Relaxed crystal structures

V2CCl2 (P-3m1), relaxed in r2SCAN:
{"group": "P-3m1", "cell": {"a": 3.197, "c": 8.568}, "sites": [["C", "1a", 0, 0, 0], ["V", "2d", "1/3", "2/3", 0.1091], ["Cl", "2d", "1/3", "2/3", 0.697]]}

V3C8O6 (P-31m), relaxed in r2SCAN:
{"group": "P-31m", "cell": {"a": 4.926, "c": 8.363}, "sites": [["V", "1a", 0, 0, 0], ["V", "2c", "1/3", "2/3", 0], ["O", "6k", 0.3334, 0, 0.1202], ["C", "2d", "1/3", "2/3", 0.5], ["C", "6j", 0.1667, 0.8333, 0.5]]}

V3C8O6 (P-31m), relaxed in PBEsol:
{"group": "P-31m", "cell": {"a": 4.917, "c": 8.769}, "sites": [["V", "1a", 0, 0, 0], ["V", "2c", "1/3", "2/3", 0], ["O", "6k", 0.3334, 0, 0.1149], ["C", "2d", "1/3", "2/3", 0.5], ["C", "6j", 0.1667, 0.8333, 0.5]]}

V4C7S8 (P-3), relaxed in r2SCAN:
{"group": "P-3", "cell": {"a": 6.511, "c": 16.064}, "sites": [["C", "6g", 0.2381, 0.0476, 0], ["C", "6g", 0.4762, 0.0952, 0.0001], ["C", "2d", "1/3", "2/3", -0.0003], ["V", "2c", 0, 0, 0.316], ["V", "6g", 0.5076, 0.0152, 0.3129], ["S", "2d", "1/3", "2/3", 0.2289], ["S", "6g", 0.3323, 0.1663, 0.2234], ["S", "2d", "1/3", "2/3", 0.5942], ["S", "6g", 0.167, 0.3338, 0.4007]]}

Mg2VCO2 (I4/mmm), relaxed in r2SCAN:
{"group": "I4/mmm", "cell": {"a": 2.937, "c": 38.52}, "sites": [["V", "2a", 0, 0, 0], ["C", "4e", 0, 0, 0.0538], ["Mg", "4e", 0, 0, 0.1124], ["O", "4e", 0, 0, 0.1675], ["Mg", "4e", 0, 0, 0.2225], ["O", "4e", 0, 0, 0.2775], ["Mg", "4e", 0, 0, 0.3325], ["O", "4e", 0, 0, 0.3876], ["V", "4e", 0, 0, 0.4489], ["C", "2b", 0, 0, 0.5]]}

Sr6V5C5F12 (P-4m2), relaxed in r2SCAN:
{"group": "P-4m2", "cell": {"a": 4.106, "c": 46.6}, "sites": [["V", "1a", 0, 0, 0], ["V", "1b", 0.5, 0.5, 0], ["C", "2g", 0, 0.5, 0.0001], ["C", "2e", 0, 0, 0.045], ["C", "2f", 0.5, 0.5, 0.0449], ["V", "2g", 0, 0.5, 0.0445], ["V", "2g", 0, 0.5, 0.9555], ["V", "2e", 0, 0, 0.0883], ["V", "2f", 0.5, 0.5, 0.0861], ["C", "2g", 0, 0.5, 0.0907], ["C", "2g", 0, 0.5, 0.9102], ["F", "2e", 0, 0, 0.1349], ["Sr", "2g", 0, 0.5, 0.1587], ["F", "2e", 0, 0, 0.1926], ["F", "2f", 0.5, 0.5, 0.1869], ["Sr", "2g", 0, 0.5, 0.779], ["F", "2e", 0, 0, 0.2529], ["F", "2f", 0.5, 0.5, 0.2511], ["Sr", "2g", 0, 0.5, 0.283], ["F", "2e", 0, 0, 0.3143], ["F", "2f", 0.5, 0.5, 0.3137], ["Sr", "2g", 0, 0.5, 0.655], ["F", "2e", 0, 0, 0.3761], ["F", "2f", 0.5, 0.5, 0.3759], ["Sr", "2g", 0, 0.5, 0.407], ["F", "2e", 0, 0, 0.438], ["F", "2f", 0.5, 0.5, 0.438], ["Sr", "2g", 0, 0.5, 0.531], ["F", "1d", 0, 0, 0.5], ["F", "1c", 0.5, 0.5, 0.5]]}

Sr4V3C3Cl4F4 (Cmcm), relaxed in r2SCAN:
{"group": "Cmcm", "cell": {"a": 4.108, "b": 141.391, "c": 4.108}, "sites": [["V", "4c", 0, 0.0076, 0.25], ["V", "4c", 0, 0.4924, 0.25], ["C", "4c", 0, 0.9927, 0.25], ["C", "4c", 0, 0.5073, 0.25], ["V", "4c", 0, 0.9782, 0.25], ["V", "4c", 0, 0.5218, 0.25], ["C", "4c", 0, 0.0223, 0.25], ["C", "4c", 0, 0.4778, 0.25], ["V", "4c", 0, 0.036, 0.25], ["V", "4c", 0, 0.4643, 0.25], ["C", "4c", 0, 0.9629, 0.25], ["C", "4c", 0, 0.5371, 0.25], ["Cl", "4c", 0, 0.0586, 0.25], ["Sr", "4c", 0, 0.4335, 0.25], ["F", "4c", 0, 0.9236, 0.25], ["F", "4c", 0, 0.5764, 0.25], ["Sr", "4c", 0, 0.0863, 0.25], ["Cl", "4c", 0, 0.406, 0.25], ["Cl", "4c", 0, 0.1084, 0.25], ["Sr", "4c", 0, 0.3839, 0.25], ["F", "4c", 0, 0.874, 0.25], ["F", "4c", 0, 0.626, 0.25], ["Sr", "4c", 0, 0.1359, 0.25], ["Cl", "4c", 0, 0.3564, 0.25], ["Cl", "4c", 0, 0.158, 0.25], ["Sr", "4c", 0, 0.3343, 0.25], ["F", "4c", 0, 0.8244, 0.25], ["F", "4c", 0, 0.6756, 0.25], ["Sr", "4c", 0, 0.1855, 0.25], ["Cl", "4c", 0, 0.3068, 0.25], ["Cl", "4c", 0, 0.2076, 0.25], ["Sr", "4c", 0, 0.2847, 0.25], ["F", "4c", 0, 0.7748, 0.25], ["F", "4c", 0, 0.7252, 0.25], ["Sr", "4c", 0, 0.2351, 0.25], ["Cl", "4c", 0, 0.2572, 0.25]]}

Hf4V3C3Cl8 (P-3m1), relaxed in r2SCAN:
{"group": "P-3m1", "cell": {"a": 3.41, "c": 33.386}, "sites": [["C", "1a", 0, 0, 0], ["Hf", "2d", "1/3", "2/3", 0.0373], ["C", "2d", "1/3", "2/3", 0.919], ["Hf", "2c", 0, 0, 0.1121], ["Cl", "2d", "1/3", "2/3", 0.1659], ["Cl", "2d", "1/3", "2/3", 0.7327], ["V", "2c", 0, 0, 0.3111], ["Cl", "2d", "1/3", "2/3", 0.3549], ["Cl", "2d", "1/3", "2/3", 0.5438], ["V", "1b", 0, 0, 0.5]]}

Hf3TaV3C3Cl8 (P3m1), relaxed in r2SCAN:
{"group": "P3m1", "cell": {"a": 3.399, "c": 33.215}, "sites": [["C", "1a", 0, 0, 0], ["Ta", "1b", "1/3", "2/3", 0.035], ["C", "1c", "2/3", "1/3", 0.0752], ["Hf", "1a", 0, 0, 0.1062], ["Cl", "1b", "1/3", "2/3", 0.1607], ["Cl", "1c", "2/3", "1/3", 0.2626], ["V", "1a", 0, 0, 0.3068], ["Cl", "1b", "1/3", "2/3", 0.351], ["Cl", "1c", "2/3", "1/3", 0.4529], ["V", "1a", 0, 0, 0.4971], ["Cl", "1b", "1/3", "2/3", 0.5413], ["Cl", "1c", "2/3", "1/3", 0.6432], ["V", "1a", 0, 0, 0.6874], ["Cl", "1b", "1/3", "2/3", 0.7316], ["Cl", "1c", "2/3", "1/3", 0.8336], ["Hf", "1a", 0, 0, 0.8882], ["C", "1b", "1/3", "2/3", 0.9187], ["Hf", "1c", "2/3", "1/3", 0.9641]]}

Hf4V3C3Cl7F (P3m1), relaxed in r2SCAN:
{"group": "P3m1", "cell": {"a": 3.387, "c": 32.472}, "sites": [["C", "1a", 0, 0, 0], ["Hf", "1b", "1/3", "2/3", 0.038], ["C", "1c", "2/3", "1/3", 0.0839], ["Hf", "1a", 0, 0, 0.1158], ["F", "1b", "1/3", "2/3", 0.1553], ["Cl", "1c", "2/3", "1/3", 0.2432], ["V", "1a", 0, 0, 0.2887], ["Cl", "1b", "1/3", "2/3", 0.3339], ["Cl", "1c", "2/3", "1/3", 0.4383], ["V", "1a", 0, 0, 0.4837], ["Cl", "1b", "1/3", "2/3", 0.529], ["Cl", "1c", "2/3", "1/3", 0.6333], ["V", "1a", 0, 0, 0.6787], ["Cl", "1b", "1/3", "2/3", 0.724], ["Cl", "1c", "2/3", "1/3", 0.8284], ["Hf", "1a", 0, 0, 0.884], ["C", "1b", "1/3", "2/3", 0.9163], ["Hf", "1c", "2/3", "1/3", 0.9613]]}
